Relaxed surfaces of RbBaSb (Pnma)

Miller indices refer to the conventional cell with roughly a = 9.3 Å, b = 5.8 Å, c = 10.3 Å. A slab's termination, or an adsorbate's site, needn't be the most stable one. Unless it was free, the lattice is the bulk crystal's, which may come from another functional.

A (100) slab (8 Ba, 8 Rb and 8 Sb atoms), relaxed in r2SCAN:
24
Lattice="5.7969 0 0 0 10.259 0 0 0 34.2271" pbc="T T F"
Rb 1.449 8.232 8.233
Ba 1.449 4.125 9.284
Sb 4.348 6.113 9.721
Sb 1.449 0.981 10.538
Ba 4.348 9.446 11.023
Rb 4.348 3.278 12.325
Rb 1.449 7.02 12.584
Ba 1.449 0.888 14.01
Sb 4.348 9.283 14.522
Sb 1.449 4.179 15.085
Ba 4.348 6.008 15.647
Rb 4.348 1.887 17.013
Rb 1.449 8.372 17.214
Ba 1.449 4.251 18.58
Sb 4.348 6.08 19.142
Sb 1.449 0.975 19.705
Ba 4.348 9.371 20.217
Rb 4.348 3.239 21.644
Rb 1.449 6.981 21.902
Ba 1.449 0.813 23.204
Sb 4.348 9.278 23.689
Sb 1.449 4.146 24.506
Ba 4.348 6.134 24.944
Rb 4.348 2.027 25.994

A (101) slab (8 Ba, 8 Rb and 8 Sb atoms), relaxed in r2SCAN:
24
Lattice="5.7969 0 0 0 13.8264 0 0 0 27.3217" pbc="T T F"
Rb 4.348 12.43 7.405
Rb 1.449 6.585 8.243
Ba 4.348 3.173 8.447
Sb 1.449 10.144 8.408
Sb 1.449 1.677 9.159
Ba 4.348 9.168 9.87
Sb 4.348 5.769 10.754
Ba 1.449 12.445 10.843
Ba 1.449 4.09 11.679
Rb 4.348 1.28 12.305
Rb 1.449 8.496 12.603
Sb 4.348 11.366 12.627
Sb 1.449 2.461 14.694
Rb 4.348 5.331 14.719
Rb 1.449 12.546 15.017
Ba 4.348 9.737 15.642
Ba 4.348 1.381 16.479
Sb 1.449 8.057 16.568
Ba 1.449 4.658 17.451
Sb 4.348 12.15 18.162
Sb 4.348 3.683 18.913
Ba 1.449 10.653 18.875
Rb 4.348 7.241 19.079
Rb 1.449 1.396 19.917

A (001) slab (8 Ba, 8 Rb and 8 Sb atoms), relaxed in r2SCAN:
24
Lattice="5.7969 0 0 0 9.2695 0 0 0 35.0042" pbc="T T F"
Rb 4.348 0.492 7.971
Ba 1.449 5.85 8.926
Sb 1.449 2.517 9.071
Sb 4.348 6.737 10.633
Ba 4.348 3.196 10.789
Rb 1.449 0.006 11.69
Rb 1.449 4.624 13.135
Ba 4.348 7.783 14.009
Sb 4.348 2.006 14.052
Ba 1.449 1.424 15.86
Sb 1.449 7.2 15.859
Rb 4.348 4.518 16.832
Rb 4.348 9.153 18.173
Sb 1.449 2.565 19.145
Ba 1.449 6.059 19.145
Ba 4.348 3.149 20.995
Sb 4.348 6.641 20.952
Rb 1.449 9.258 21.87
Rb 1.449 4.641 23.314
Ba 4.348 7.831 24.215
Sb 4.348 2.102 24.371
Sb 1.449 7.152 25.934
Ba 1.449 1.215 26.079
Rb 4.348 5.127 27.033

A (201) slab (12 Ba, 12 Rb and 12 Sb atoms), relaxed in r2SCAN:
36
Lattice="5.7969 0 0 0 22.5146 0 0 0 27.7477" pbc="T T F"
Ba 4.348 4.271 7.812
Sb 1.449 2.702 8.286
Ba 1.449 21.879 8.322
Rb 1.449 7.81 8.584
Rb 1.449 17.844 9.093
Sb 4.348 20.35 9.578
Sb 1.449 11.229 9.746
Rb 4.348 13.72 9.77
Sb 4.348 6.294 10.686
Ba 4.348 9.825 10.817
Rb 4.348 1.413 10.902
Ba 1.449 4.43 11.235
Ba 4.348 17.994 12.192
Sb 1.449 16.142 12.395
Rb 1.449 20.854 12.67
Ba 1.449 12.681 12.77
Rb 1.449 8.441 13.302
Sb 1.449 2.004 13.658
Sb 4.348 11.162 14.09
Rb 4.348 4.724 14.446
Ba 4.348 0.484 14.978
Rb 4.348 14.826 15.078
Sb 4.348 19.538 15.352
Ba 1.449 17.686 15.556
Ba 4.348 8.735 16.513
Rb 1.449 11.753 16.846
Ba 1.449 3.341 16.931
Sb 1.449 6.872 17.062
Sb 4.348 1.936 18.002
Rb 1.449 21.96 17.977
Sb 1.449 15.331 18.17
Rb 4.348 17.836 18.655
Rb 4.348 5.355 19.163
Ba 4.348 13.801 19.426
Sb 4.348 10.464 19.462
Ba 1.449 8.894 19.936
